Relaxed structures from a DFT study of an O vacancy near the interface of amorphous SiO2 on amorphous InGaZnO4 (model 2)

They can include metastable forms and reference structures, such as a clean host or a free molecule. Learned potentials proposed many of the starting structures, and made any amorphous part.

A reaction's end (Ga20H2In20O149Si35Zn20), relaxed in r2SCAN:
246
Lattice="11 0 0 0 11 0 0 0 26.7144" pbc="T T T"
O 1.286 6.952 0.044
O 6.899 1.27 0.072
In 10.978 9.05 0.091
Zn 8.92 1.06 0.185
O 3.512 9.067 0.163
O 7.139 3.808 0.461
Zn 10.605 3.364 0.592
O 6.716 6.795 0.664
O 6.787 9.377 1.019
O 9.705 10.522 0.988
Ga 2.516 10.533 1.12
Zn 5.913 0.077 1.165
Zn 2.702 7.61 1.313
O 9.892 7.835 1.402
O 9.4 2.313 1.711
Zn 2.241 2.606 1.703
Zn 10.934 6.225 1.682
O 3.994 6.269 1.702
O 4.181 0.029 1.846
O 1.447 9.167 1.816
O 0.862 4.119 1.934
O 9.02 5.315 1.917
O 1.551 0.877 2.101
In 8.58 9.175 2.311
Zn 10.479 0.749 2.453
In 7.893 3.481 2.577
In 5.784 6.666 2.567
O 3.422 3.358 2.947
O 1.414 6.758 2.922
O 6.558 2.025 3.305
In 2.898 5.32 3.262
O 7.486 7.662 3.431
Ga 4.489 10.229 3.527
O 8.901 10.832 3.542
O 6.798 5.098 3.619
Ga 1.483 8.506 3.639
Ga 8.642 6.052 3.676
O 3.429 8.741 3.717
O 6.307 10.226 3.742
In 0.143 3.667 3.846
Zn 4.759 2.417 3.957
Zn 1.865 0.786 4.191
O 0.154 1.672 4.229
O 9.202 4.119 4.344
Ga 7.306 0.704 4.41
O 4.475 6.312 4.42
O 3.789 0.653 4.477
O 9.976 6.874 4.589
O 0.842 10.003 4.589
O 1.586 4.671 5.095
Zn 6.876 8.697 5.101
Zn 10.044 0.125 5.152
Ga 5.778 5.175 5.292
Ga 3.68 7.763 5.45
O 4.573 3.689 5.527
O 1.742 7.789 5.542
O 8.59 1.397 5.61
O 4.997 9.072 5.926
Ga 2.802 3.645 6.149
O 6.623 6.774 6.145
O 8.265 9.623 6.113
O 6.135 1.009 6.216
In 0.194 6.376 6.16
O 2.409 1.829 6.343
In 9.031 3.287 6.378
O 7.049 4.255 6.393
Ga 1.057 9.503 6.447
In 4.238 0.158 6.513
O 10.975 0.014 6.908
O 3.925 6.748 7.033
O 9.528 5.306 7.183
Zn 7.828 0.417 7.267
Zn 6.157 2.723 7.258
Ga 7.72 5.832 7.324
O 2.659 9.909 7.253
Ga 0.892 1.513 7.415
O 10.897 3.052 7.371
Zn 5.535 7.801 7.468
O 10.846 8.363 7.466
Ga 9.022 8.871 7.577
O 2.838 4.157 7.901
O 8.048 2.293 8.113
O 1.043 6.115 8.192
Ga 2.953 5.995 8.368
O 8.194 7.433 8.37
O 4.399 0.639 8.595
Zn 10.951 4.526 8.65
O 8.351 10.16 8.788
Zn 3.324 2.531 8.87
O 5.405 3.084 8.995
O 1.645 1.468 9.1
O 7.177 5.268 9.069
O 5.4 8.76 9.053
Ga 0.64 7.84 9.234
In 3.519 9.731 9.164
O 2.553 7.767 9.556
Ga 8.587 2.714 9.801
O 4.159 5.785 9.813
Ga 8.701 6.189 9.819
Ga 5.64 4.668 9.918
O 0.484 9.594 10.049
Zn 9.818 10.592 10.017
O 9.946 1.525 10.181
O 9.481 4.394 10.16
O 10.318 7.079 10.25
In 7.028 8.964 10.288
In 5.277 1.359 10.414
Ga 0.676 2.01 10.539
O 3.697 2.664 10.846
O 1.037 3.82 10.873
O 7.345 2.167 11.096
Ga 3.694 7.101 11.136
O 3.48 10.603 11.059
O 7.875 7.14 11.189
O 6.089 10.642 11.314
O 8.725 9.752 11.526
Ga 2.74 3.925 11.672
In 1.561 10.127 11.749
O 5.91 4.759 11.753
Zn 10.571 4.687 11.924
O 5.3 7.88 11.875
O 0.903 1.114 12.117
O 2.988 5.697 12.248
In 9.659 7.962 12.252
O 2.704 8.28 12.288
In 7.641 0.413 12.438
Zn 6.929 3.406 12.666
In 4.405 9.669 12.749
In 6.69 6.432 12.779
O 10.773 6.312 12.866
Zn 1.468 7.045 13.166
O 0.301 9.079 13.312
O 2.624 3.419 13.445
O 6.222 1.848 13.502
O 10.344 3.466 13.633
O 8.081 4.738 13.559
O 2.445 10.505 13.811
O 8.976 0.709 13.883
In 0.97 2.115 13.907
O 8.175 7.59 13.851
O 5.62 10.484 14.194
In 3.491 5.087 14.268
O 5.297 6.231 14.429
Si 1.142 9.863 14.496
Si 9.179 4.1 14.599
Si 5.641 0.999 14.764
O 0.177 0.078 15.026
O 2.181 6.501 15.077
O 4.18 1.549 15.219
Si 9.534 10.983 15.176
Si 8.179 8.108 15.383
O 9.002 9.484 15.388
O 8.312 3.041 15.479
O 4.035 8.238 15.641
Si 5.316 7.247 15.727
O 1.67 2.495 15.752
O 9.867 5.019 15.773
O 6.611 8.17 15.818
O 1.446 8.915 15.765
O 6.606 1.161 16.076
Si 3.201 2.424 16.137
Si 2.527 7.76 16.055
O 3.93 3.99 16.174
O 9.196 0.79 16.529
Si 7.994 1.865 16.533
O 8.844 7.216 16.541
O 5.129 6.23 16.979
Si 9.422 5.83 17.107
Si 4.696 4.75 17.449
O 2.549 7.473 17.633
O 3.221 1.936 17.666
O 5.966 3.916 17.916
O 8.306 5.051 17.987
O 7.984 2.414 18.057
O 10.604 6.181 18.161
O 0.789 0.769 18.386
Si 7.441 3.832 18.587
O 3.683 4.816 18.68
Si 2.062 1.755 18.769
O 1.447 3.173 19.243
Si 2.608 7.887 19.194
O 9.906 9.744 19.23
O 3.013 9.432 19.425
Si 10.886 0.033 19.53
Si 10.896 6.524 19.724
O 1.177 7.497 19.815
O 2.926 1.058 19.956
O 3.699 7.03 20.01
O 7.404 3.88 20.21
Si 3.84 5.439 20.175
O 9.939 1.112 20.307
O 0.154 5.113 20.504
O 9.729 7.403 20.451
Si 2.585 10.578 20.498
Si 1.299 3.964 20.648
Si 9.327 8.97 20.581
O 0.987 10.494 20.605
O 5.294 5.229 20.791
O 7.733 9.017 20.948
O 2.683 4.725 21.043
Si 6.472 4.364 21.452
Si 9.404 0.577 21.751
O 1.03 2.814 21.756
O 9.848 9.971 21.807
O 7.782 0.513 21.859
O 3.226 10.427 21.942
O 5.77 3.11 22.197
Si 7.275 9.982 22.203
O 5.686 9.827 22.312
O 7.246 5.258 22.549
H 5.071 7.293 22.518
O 10.031 1.525 22.893
H 4.646 6.958 23.025
Si 4.407 10.507 23.014
Si 0.482 2.213 23.145
O 8.694 7.318 23.446
O 4.859 0.991 23.454
O 9.64 4.933 23.462
Si 5.246 2.537 23.597
Si 8.264 5.773 23.709
O 7.9 9.714 23.684
O 1.347 1.12 23.993
O 3.886 3.266 24.161
O 0.54 3.43 24.193
O 3.849 9.764 24.32
O 0.978 5.956 24.355
Si 8.868 8.627 24.407
Si 10.835 4.823 24.531
O 6.408 2.805 24.719
O 10.34 9.056 24.829
O 3.219 7.253 24.969
Si 4.002 8.607 25.422
Si 2.067 6.259 25.518
O 5.593 8.309 25.499
Si 1.125 1.172 25.618
Si 3.399 3.379 25.701
O 8.157 8.22 25.824
O 2.766 4.834 25.971
O 10.685 1.73 26.102
O 10.272 4.814 26.064
O 2.278 2.272 26.225
Si 6.282 2.725 26.345
O 1.481 10.732 26.255
In 8.163 5.527 26.417
O 4.68 2.962 26.643
Si 6.75 8.219 26.602

A reaction's end (Ga20H2In20O149Si35Zn20), relaxed in r2SCAN:
246
Lattice="11 0 0 0 11 0 0 0 26.7144" pbc="T T T"
O 3.432 9.085 0.131
In 10.917 9.054 0.065
O 6.941 1.546 0.199
Zn 8.989 1.204 0.265
In 8.598 5.964 0.354
O 7.205 4.064 0.625
Zn 10.784 3.465 0.701
O 6.707 6.99 0.811
Zn 5.826 0.281 0.989
O 6.605 9.533 0.993
O 9.662 10.553 1.004
Ga 2.481 10.532 1.103
Zn 2.604 7.567 1.226
O 9.652 7.815 1.332
O 3.905 6.261 1.696
O 4.16 0.09 1.798
O 9.517 2.421 1.844
Zn 2.39 2.525 1.784
O 1.379 9.188 1.824
O 1.056 4.043 2.107
O 1.571 0.858 2.168
O 9.125 5.343 2.266
In 8.364 9.274 2.282
Zn 10.518 0.72 2.484
Zn 10.649 6.686 2.539
In 7.869 3.466 2.632
In 5.679 6.66 2.606
O 3.591 3.352 2.957
O 1.465 6.861 2.98
In 2.797 5.237 3.186
O 6.589 2.01 3.389
Ga 4.545 10.285 3.448
O 7.436 7.655 3.496
O 8.913 10.825 3.566
O 6.725 5.081 3.685
Ga 1.631 8.62 3.652
O 3.527 8.773 3.71
In 0.015 3.61 3.841
O 6.342 10.21 3.781
Ga 8.438 6.003 3.963
Zn 4.81 2.404 4.061
Zn 1.891 0.838 4.293
O 0.134 1.637 4.287
O 4.408 6.258 4.423
O 3.838 0.635 4.497
Ga 7.341 0.686 4.467
O 9.117 4.082 4.489
O 10.009 6.795 4.534
O 0.905 10.023 4.64
O 1.513 4.649 5.108
Zn 6.858 8.699 5.137
Zn 10.06 0.09 5.181
Ga 5.69 5.148 5.366
Ga 3.701 7.713 5.464
O 4.536 3.646 5.63
O 1.785 7.786 5.57
O 8.618 1.35 5.684
O 5.009 9.007 5.983
O 6.65 6.73 6.133
O 8.289 9.576 6.12
O 6.159 0.967 6.239
Ga 2.732 3.619 6.156
In 0.237 6.332 6.173
O 2.337 1.799 6.292
O 7.009 4.226 6.438
In 4.286 0.072 6.511
In 9.021 3.246 6.473
Ga 1.075 9.475 6.48
O 3.982 6.643 7.027
O 10.963 10.958 6.956
O 9.536 5.306 7.178
Zn 7.844 0.384 7.312
Zn 6.129 2.682 7.281
Ga 7.717 5.788 7.348
O 2.675 9.893 7.272
Ga 0.874 1.47 7.431
O 10.88 3.011 7.463
Zn 5.559 7.738 7.497
O 10.855 8.31 7.461
Ga 9.035 8.832 7.589
O 2.777 4.102 7.922
O 8.021 2.263 8.16
O 1.067 6.09 8.204
Ga 2.971 5.943 8.369
O 8.181 7.405 8.382
O 4.42 0.618 8.582
Zn 0.042 4.48 8.73
O 8.363 10.121 8.798
Zn 3.331 2.485 8.869
O 5.388 3.057 9.017
O 1.662 1.405 9.099
O 7.185 5.233 9.091
O 5.408 8.726 9.057
Ga 0.659 7.809 9.237
In 3.539 9.712 9.169
O 2.575 7.743 9.543
Ga 8.597 2.692 9.831
O 4.163 5.743 9.814
Ga 8.718 6.156 9.822
Ga 5.647 4.634 9.933
O 0.494 9.563 10.038
Zn 9.827 10.563 10.024
O 9.955 1.495 10.184
O 9.486 4.371 10.178
O 10.333 7.048 10.247
In 7.037 8.924 10.289
In 5.268 1.332 10.431
Ga 0.69 1.982 10.522
O 1.038 3.811 10.81
O 3.669 2.618 10.853
O 7.347 2.145 11.108
Ga 3.698 7.079 11.119
O 3.494 10.593 11.051
O 7.886 7.105 11.186
O 6.096 10.607 11.293
O 8.732 9.717 11.523
Ga 2.736 3.913 11.65
In 1.572 10.114 11.73
O 5.892 4.725 11.766
Zn 10.58 4.67 11.92
O 5.307 7.851 11.851
O 0.916 1.097 12.101
O 2.974 5.686 12.224
In 9.664 7.933 12.25
O 2.712 8.263 12.268
In 7.632 0.38 12.424
Zn 6.929 3.379 12.678
In 4.404 9.631 12.735
In 6.691 6.402 12.768
O 10.786 6.292 12.865
Zn 1.467 7.055 13.174
O 0.323 9.052 13.295
O 2.589 3.425 13.424
O 6.188 1.814 13.466
O 8.087 4.724 13.535
O 10.352 3.454 13.599
O 8.989 0.673 13.84
O 8.174 7.556 13.832
O 2.465 10.485 13.784
In 0.964 2.095 13.89
In 3.468 5.096 14.243
O 5.609 10.451 14.168
O 5.284 6.236 14.399
Si 1.163 9.852 14.471
Si 9.186 4.08 14.571
Si 5.619 0.965 14.733
O 0.193 0.07 14.974
O 2.185 6.518 15.091
Si 9.554 10.94 15.126
O 4.173 1.531 15.211
O 9.04 9.437 15.338
O 8.318 2.986 15.4
Si 8.185 8.079 15.36
O 4.042 8.258 15.602
O 1.656 2.459 15.735
Si 5.313 7.257 15.693
O 9.864 4.983 15.761
O 6.616 8.168 15.789
O 1.451 8.928 15.756
O 6.617 1.098 16.015
Si 3.189 2.42 16.113
O 3.886 4 16.113
Si 2.542 7.786 16.057
Si 8.005 1.804 16.449
O 9.213 0.74 16.476
O 8.833 7.181 16.518
O 5.105 6.239 16.939
Si 9.415 5.8 17.093
Si 4.68 4.747 17.379
O 2.585 7.567 17.643
O 3.227 1.984 17.655
O 5.96 3.876 17.73
O 8.292 5.005 17.947
O 7.988 2.356 17.957
O 10.58 6.179 18.154
O 0.822 0.781 18.365
Si 7.406 3.759 18.456
O 3.688 4.815 18.625
Si 2.07 1.79 18.762
O 1.423 3.196 19.234
Si 2.612 7.94 19.218
O 9.927 9.788 19.205
Si 10.911 0.069 19.518
O 3.047 9.462 19.535
Si 10.88 6.564 19.71
O 1.16 7.542 19.781
O 2.943 1.108 19.948
O 3.684 7.034 19.997
O 7.28 3.681 20.05
Si 3.834 5.443 20.12
O 9.973 1.172 20.268
O 9.715 7.457 20.423
O 0.151 5.162 20.505
Si 9.311 9.024 20.549
Si 1.285 3.998 20.637
O 0.999 10.55 20.618
Si 2.598 10.653 20.554
O 5.296 5.234 20.698
O 7.711 9.095 20.887
O 2.688 4.736 21.001
Si 6.557 4.436 21.279
O 7.776 0.606 21.741
Si 9.401 0.639 21.699
O 1.015 2.873 21.764
O 9.829 10.029 21.767
O 7.613 5.485 21.87
O 3.206 10.617 22.028
Si 7.248 10.093 22.118
O 5.655 9.966 22.24
O 5.96 3.371 22.337
O 10.017 1.551 22.871
Si 4.454 10.7 23.032
Si 0.425 2.307 23.152
O 4.984 1.177 23.436
Si 8.059 5.955 23.366
O 8.61 7.475 23.39
O 7.86 9.872 23.609
Si 5.354 2.729 23.67
O 9.321 4.997 23.714
O 1.343 1.285 24.031
H 6.816 5.769 24.127
O 3.956 3.412 24.197
O 0.342 3.544 24.154
O 0.768 6.059 24.293
Si 8.762 8.761 24.385
O 3.974 9.969 24.384
Si 10.649 4.911 24.611
O 3.05 7.451 24.74
O 6.472 2.999 24.833
O 10.25 9.123 24.828
H 8.245 6.174 25.444
Si 1.929 6.438 25.358
Si 3.916 8.686 25.361
O 5.452 8.201 25.517
Si 1.171 1.315 25.657
Si 3.42 3.598 25.715
O 2.692 5.037 25.849
O 7.989 8.533 25.803
O 10.746 1.85 26.204
O 2.341 2.426 26.247
O 10.363 4.857 26.205
O 1.493 10.85 26.255
Si 6.338 3.03 26.458
O 1.224 7.201 26.6
Si 6.62 8.321 26.604
O 4.712 3.28 26.696

A reaction's end (Ga20H2In20O149Si35Zn20), relaxed in r2SCAN:
246
Lattice="11 0 0 0 11 0 0 0 26.7144" pbc="T T T"
O 1.303 6.963 0.025
O 6.901 1.282 0.073
In 10.986 9.061 0.083
Zn 8.918 1.063 0.177
O 3.507 9.078 0.153
O 7.137 3.824 0.442
Zn 10.606 3.367 0.579
O 6.712 6.813 0.642
O 6.799 9.394 1.01
O 9.711 10.53 0.983
Ga 2.517 10.546 1.115
Zn 5.928 0.096 1.189
Zn 2.705 7.621 1.306
O 9.899 7.836 1.384
O 9.399 2.322 1.701
Zn 2.239 2.619 1.69
Zn 10.944 6.227 1.662
O 3.995 6.276 1.69
O 4.181 0.036 1.841
O 1.448 9.178 1.809
O 0.858 4.132 1.923
O 9.016 5.324 1.901
O 1.55 0.889 2.095
In 8.589 9.178 2.299
Zn 10.478 0.759 2.445
In 5.787 6.673 2.547
In 7.888 3.491 2.559
O 3.418 3.367 2.939
O 1.417 6.768 2.909
O 6.554 2.031 3.287
In 2.9 5.331 3.253
O 7.488 7.67 3.417
Ga 4.483 10.238 3.523
O 8.899 10.838 3.533
O 6.795 5.107 3.605
Ga 1.48 8.515 3.63
Ga 8.644 6.059 3.663
O 3.424 8.75 3.709
O 6.303 10.238 3.728
In 0.142 3.678 3.836
Zn 4.756 2.426 3.947
Zn 1.862 0.798 4.181
O 0.151 1.684 4.221
O 9.199 4.131 4.329
Ga 7.305 0.713 4.398
O 4.475 6.324 4.409
O 3.785 0.664 4.471
O 9.977 6.884 4.574
O 0.838 10.014 4.58
Zn 10.041 0.136 5.143
O 1.584 4.684 5.085
Zn 6.874 8.706 5.087
Ga 5.777 5.188 5.279
Ga 3.678 7.774 5.439
O 4.571 3.701 5.515
O 1.739 7.8 5.534
O 8.586 1.409 5.598
O 4.994 9.085 5.914
Ga 2.801 3.658 6.139
In 0.191 6.389 6.149
O 6.62 6.787 6.133
O 8.26 9.635 6.103
O 6.13 1.022 6.206
O 2.407 1.843 6.336
In 9.027 3.3 6.365
O 7.046 4.268 6.381
Ga 1.054 9.516 6.438
In 4.234 0.172 6.507
O 10.973 0.028 6.899
O 3.923 6.764 7.025
Zn 6.152 2.738 7.249
O 9.524 5.32 7.17
O 2.655 9.922 7.245
Zn 7.822 0.431 7.257
Ga 7.716 5.846 7.314
Ga 0.888 1.527 7.405
O 10.892 3.066 7.36
Zn 5.533 7.817 7.458
O 10.842 8.378 7.456
Ga 9.017 8.885 7.567
O 2.836 4.173 7.891
O 8.044 2.307 8.102
O 1.038 6.13 8.184
Ga 2.948 6.011 8.359
O 8.189 7.446 8.359
O 4.394 0.654 8.588
Zn 10.944 4.542 8.639
O 8.346 10.174 8.778
Zn 3.318 2.547 8.863
O 5.399 3.099 8.986
O 5.396 8.777 9.043
O 1.639 1.485 9.092
O 7.171 5.282 9.059
Ga 0.634 7.856 9.226
In 3.514 9.746 9.157
O 2.547 7.783 9.548
Ga 8.581 2.73 9.79
O 4.153 5.801 9.806
Ga 8.694 6.206 9.811
Ga 5.633 4.683 9.908
O 0.479 9.61 10.041
Zn 9.813 10.608 10.006
O 9.475 4.411 10.15
O 9.939 1.541 10.172
O 10.31 7.098 10.241
In 7.021 8.983 10.282
In 5.269 1.374 10.407
Ga 0.669 2.027 10.531
O 3.692 2.682 10.839
O 1.031 3.837 10.865
O 7.339 2.185 11.086
Ga 3.687 7.117 11.129
O 3.474 10.62 11.052
O 7.867 7.157 11.18
O 6.084 10.659 11.31
O 8.719 9.771 11.517
Ga 2.733 3.942 11.665
O 5.903 4.777 11.743
In 1.554 10.144 11.743
Zn 10.564 4.704 11.915
O 5.292 7.898 11.87
O 0.897 1.131 12.11
O 2.982 5.714 12.241
In 9.651 7.979 12.243
O 2.696 8.297 12.28
In 7.639 0.434 12.428
Zn 6.921 3.423 12.657
In 4.397 9.688 12.745
In 6.682 6.449 12.773
O 10.764 6.329 12.856
Zn 1.459 7.064 13.157
O 0.293 9.095 13.307
O 2.614 3.438 13.439
O 6.22 1.864 13.494
O 10.335 3.483 13.623
O 8.072 4.756 13.55
O 8.165 7.609 13.843
O 2.435 10.523 13.806
O 8.97 0.731 13.876
In 0.96 2.132 13.9
O 5.602 10.506 14.195
In 3.479 5.106 14.263
O 5.288 6.246 14.426
Si 1.133 9.881 14.491
Si 9.171 4.118 14.591
Si 5.633 1.022 14.759
O 0.168 0.096 15.021
O 2.168 6.521 15.066
Si 9.525 0.003 15.171
O 4.176 1.588 15.21
Si 8.17 8.127 15.375
O 8.989 9.506 15.379
O 8.306 3.061 15.475
O 4.024 8.256 15.631
O 1.658 2.512 15.745
Si 5.305 7.267 15.721
O 9.859 5.04 15.761
O 6.601 8.188 15.81
O 1.436 8.934 15.762
Si 2.516 7.777 16.047
O 6.599 1.182 16.071
Si 3.189 2.449 16.133
O 3.9 4.023 16.182
O 9.187 0.81 16.524
Si 7.986 1.886 16.53
O 8.838 7.236 16.532
O 5.113 6.257 16.978
Si 9.416 5.85 17.095
Si 4.687 4.775 17.449
O 2.541 7.479 17.623
O 3.213 1.953 17.658
O 5.966 3.934 17.876
O 8.301 5.073 17.978
O 7.978 2.437 18.055
O 10.601 6.197 18.146
O 0.779 0.795 18.386
Si 7.428 3.858 18.573
O 3.711 4.834 18.709
Si 2.058 1.776 18.766
O 1.452 3.198 19.237
Si 2.594 7.906 19.182
O 9.909 9.758 19.222
O 2.99 9.455 19.396
Si 10.878 0.053 19.528
Si 10.887 6.538 19.711
O 1.164 7.516 19.803
O 2.923 1.077 19.95
O 3.681 7.062 20.014
O 7.36 3.923 20.193
Si 3.835 5.474 20.199
O 9.92 1.124 20.303
O 9.719 7.414 20.437
O 0.143 5.127 20.492
Si 2.579 10.595 20.483
Si 1.292 3.983 20.644
Si 9.324 8.982 20.569
O 0.981 10.523 20.607
O 5.272 5.301 20.867
O 7.731 9.023 20.931
O 2.669 4.753 21.049
Si 6.462 4.402 21.462
Si 9.389 0.585 21.748
O 1.017 2.826 21.745
O 9.842 9.98 21.797
O 7.766 0.51 21.857
O 3.236 10.424 21.917
O 5.766 3.137 22.195
Si 7.268 9.973 22.196
O 5.684 9.775 22.318
O 7.276 5.27 22.549
O 10.022 1.535 22.886
Si 4.412 10.497 22.993
Si 0.478 2.219 23.135
O 4.899 0.977 23.403
O 9.668 4.936 23.448
O 8.727 7.327 23.438
Si 5.245 2.527 23.58
Si 8.3 5.782 23.703
O 7.906 9.716 23.674
O 1.339 1.12 23.982
O 3.864 3.209 24.146
O 0.557 3.432 24.188
O 0.995 5.966 24.335
O 3.832 9.785 24.307
Si 8.881 8.639 24.398
Si 10.858 4.829 24.523
O 6.403 2.797 24.707
H 5.622 5.364 24.653
H 5.024 5.797 24.729
O 10.349 9.077 24.823
O 3.235 7.27 24.946
Si 4.001 8.633 25.411
Si 2.083 6.271 25.498
O 5.596 8.355 25.485
Si 1.119 1.179 25.607
Si 3.397 3.375 25.685
O 8.162 8.231 25.811
O 2.779 4.84 25.941
O 10.678 1.734 26.089
O 10.299 4.826 26.057
O 2.268 2.282 26.222
O 1.481 10.742 26.249
Si 6.28 2.732 26.335
In 8.181 5.546 26.413
O 4.677 2.966 26.632
Si 6.754 8.24 26.587

A reaction's end (Ga20H2In20O149Si35Zn20), relaxed in r2SCAN:
246
Lattice="11 0 0 0 11 0 0 0 26.7144" pbc="T T T"
O 3.446 9.088 0.124
In 10.93 9.055 0.052
O 6.942 1.538 0.186
Zn 8.989 1.198 0.255
In 8.586 5.966 0.333
Zn 10.775 3.473 0.687
O 7.175 4.052 0.659
O 6.696 7.003 0.812
O 6.668 9.555 0.929
Zn 5.829 0.272 0.98
O 9.677 10.55 0.993
Ga 2.486 10.536 1.093
Zn 2.613 7.571 1.219
O 9.656 7.805 1.305
O 3.905 6.257 1.69
O 4.168 0.083 1.791
O 9.517 2.42 1.83
Zn 2.387 2.534 1.767
O 1.385 9.191 1.812
O 1.051 4.05 2.094
O 1.578 0.862 2.157
O 9.123 5.345 2.25
In 8.377 9.27 2.268
Zn 10.524 0.724 2.47
Zn 10.654 6.672 2.513
In 7.87 3.463 2.632
In 5.678 6.655 2.602
O 3.578 3.349 2.962
O 1.464 6.864 2.968
In 2.794 5.24 3.181
O 6.587 2.01 3.388
Ga 4.543 10.284 3.446
O 7.44 7.658 3.485
Ga 1.628 8.622 3.642
O 8.914 10.824 3.553
O 6.727 5.085 3.684
O 3.524 8.773 3.702
In 0.019 3.614 3.832
O 6.343 10.206 3.761
Ga 8.441 6.006 3.947
Zn 4.809 2.407 4.056
Zn 1.892 0.842 4.281
O 0.135 1.639 4.272
O 4.406 6.26 4.418
O 3.837 0.636 4.491
Ga 7.341 0.681 4.456
O 9.119 4.082 4.477
O 10.014 6.795 4.517
O 0.903 10.027 4.628
O 1.512 4.654 5.101
Zn 6.856 8.698 5.126
Zn 10.061 0.096 5.169
Ga 5.69 5.153 5.36
Ga 3.698 7.717 5.457
O 4.537 3.649 5.626
O 1.78 7.79 5.561
O 8.616 1.351 5.673
O 5.007 9.012 5.972
Ga 2.733 3.625 6.149
O 6.643 6.735 6.131
O 8.284 9.579 6.11
O 6.156 0.969 6.232
In 0.233 6.339 6.162
O 2.336 1.805 6.285
O 7.009 4.231 6.433
In 4.282 0.078 6.506
In 9.015 3.249 6.461
Ga 1.071 9.48 6.47
O 10.962 10.965 6.945
O 3.974 6.653 7.024
O 9.532 5.312 7.168
Zn 7.838 0.389 7.302
Zn 6.122 2.688 7.274
Ga 7.713 5.793 7.343
O 2.671 9.897 7.264
Ga 0.871 1.477 7.423
O 10.874 3.017 7.452
Zn 5.553 7.746 7.491
O 10.849 8.317 7.451
Ga 9.029 8.837 7.58
O 2.773 4.111 7.913
O 8.015 2.269 8.149
O 1.059 6.098 8.198
Ga 2.963 5.951 8.363
O 8.176 7.411 8.375
O 4.411 0.626 8.577
Zn 0.024 4.492 8.713
O 8.355 10.128 8.787
Zn 3.323 2.497 8.865
O 5.381 3.065 9.011
O 1.655 1.417 9.093
O 7.177 5.24 9.086
O 5.399 8.734 9.052
Ga 0.65 7.817 9.229
In 3.53 9.72 9.163
O 2.566 7.752 9.537
Ga 8.588 2.703 9.82
O 4.154 5.751 9.81
Ga 8.708 6.168 9.82
Ga 5.638 4.642 9.929
O 0.49 9.576 10.022
Zn 9.821 10.573 10.01
O 9.945 1.506 10.175
O 9.478 4.382 10.169
O 10.322 7.063 10.242
In 7.028 8.935 10.284
In 5.255 1.34 10.427
Ga 0.679 1.996 10.513
O 3.662 2.632 10.85
O 1.029 3.822 10.806
O 3.485 10.606 11.045
O 7.339 2.159 11.099
Ga 3.687 7.09 11.114
O 7.872 7.115 11.183
O 6.087 10.617 11.29
O 8.723 9.73 11.511
Ga 2.725 3.924 11.647
In 1.56 10.128 11.718
O 5.885 4.736 11.762
Zn 10.573 4.68 11.913
O 5.293 7.862 11.852
O 0.902 1.11 12.093
O 2.961 5.699 12.219
In 9.647 7.945 12.247
O 2.697 8.278 12.259
In 7.629 0.397 12.408
Zn 6.922 3.391 12.674
In 4.388 9.644 12.733
In 6.674 6.413 12.768
O 10.769 6.303 12.86
Zn 1.45 7.07 13.159
O 0.305 9.069 13.278
O 2.573 3.441 13.422
O 6.187 1.821 13.454
O 8.071 4.73 13.547
O 10.341 3.463 13.59
O 8.153 7.566 13.83
O 2.445 10.505 13.776
O 8.958 0.665 13.851
In 0.952 2.104 13.885
In 3.444 5.114 14.243
O 5.571 10.47 14.175
O 5.266 6.248 14.406
Si 1.141 9.869 14.458
Si 9.181 4.087 14.572
Si 5.607 0.987 14.726
O 0.172 0.084 14.965
O 2.158 6.537 15.076
Si 9.537 10.934 15.131
O 4.173 1.589 15.2
O 9.043 9.424 15.347
O 8.337 2.984 15.41
Si 8.161 8.081 15.361
O 4.01 8.285 15.581
O 1.637 2.465 15.733
Si 5.282 7.285 15.689
O 1.42 8.945 15.743
O 9.866 4.997 15.755
O 6.59 8.191 15.781
O 6.607 1.107 16.007
Si 2.513 7.806 16.041
Si 3.17 2.447 16.111
O 3.824 4.045 16.135
O 9.195 0.725 16.486
Si 7.998 1.801 16.451
O 8.778 7.164 16.522
O 5.041 6.291 16.949
Si 9.425 5.81 17.092
Si 4.7 4.768 17.359
O 6.038 3.925 17.514
O 3.224 1.989 17.646
O 2.548 7.583 17.625
O 7.977 2.349 17.963
O 8.36 4.991 17.996
O 10.602 6.231 18.126
O 0.813 0.816 18.372
Si 7.391 3.772 18.401
O 3.858 4.747 18.711
Si 2.074 1.812 18.761
O 1.445 3.231 19.225
Si 2.606 7.958 19.199
O 9.929 9.813 19.204
Si 10.906 0.096 19.522
O 3.035 9.481 19.521
Si 10.881 6.586 19.695
O 1.169 7.552 19.796
O 2.945 1.128 19.945
O 3.702 7.052 19.937
O 7.08 3.709 19.965
Si 3.865 5.476 20.166
O 9.961 1.189 20.279
O 9.714 7.477 20.404
O 0.131 5.175 20.479
Si 9.313 9.043 20.543
Si 2.598 10.671 20.547
Si 1.281 4.029 20.627
O 0.997 10.578 20.619
O 5.264 5.35 20.907
O 7.713 9.111 20.882
O 2.666 4.794 20.997
Si 6.538 4.452 21.284
Si 9.404 0.649 21.713
O 7.78 0.611 21.776
O 1.012 2.901 21.754
O 7.716 5.416 21.799
O 9.832 10.039 21.77
O 3.212 10.631 22.017
Si 7.249 10.092 22.126
O 5.655 9.973 22.239
O 5.997 3.357 22.341
O 10.027 1.569 22.876
Si 4.456 10.71 23.028
Si 0.44 2.323 23.145
Si 8.109 5.94 23.292
O 8.684 7.452 23.344
O 4.993 1.182 23.441
O 7.854 9.829 23.613
Si 5.369 2.734 23.673
O 9.348 4.984 23.71
O 1.353 1.289 24.017
H 6.831 5.808 24.006
O 3.966 3.419 24.188
O 0.377 3.552 24.161
O 0.786 6.071 24.277
Si 8.788 8.727 24.36
O 3.967 9.98 24.377
Si 10.676 4.92 24.607
O 3.071 7.454 24.73
O 6.477 3.015 24.842
O 10.261 9.13 24.816
Si 1.947 6.446 25.346
H 8.089 5.968 25.445
Si 3.928 8.695 25.352
O 5.471 8.224 25.492
Si 1.173 1.319 25.644
Si 3.421 3.599 25.705
O 2.702 5.042 25.839
O 8.021 8.416 25.766
O 10.745 1.853 26.19
O 2.337 2.433 26.235
O 10.387 4.888 26.2
O 1.499 10.855 26.243
Si 6.332 3.025 26.468
O 1.24 7.212 26.585
Si 6.642 8.313 26.577
O 4.702 3.267 26.693
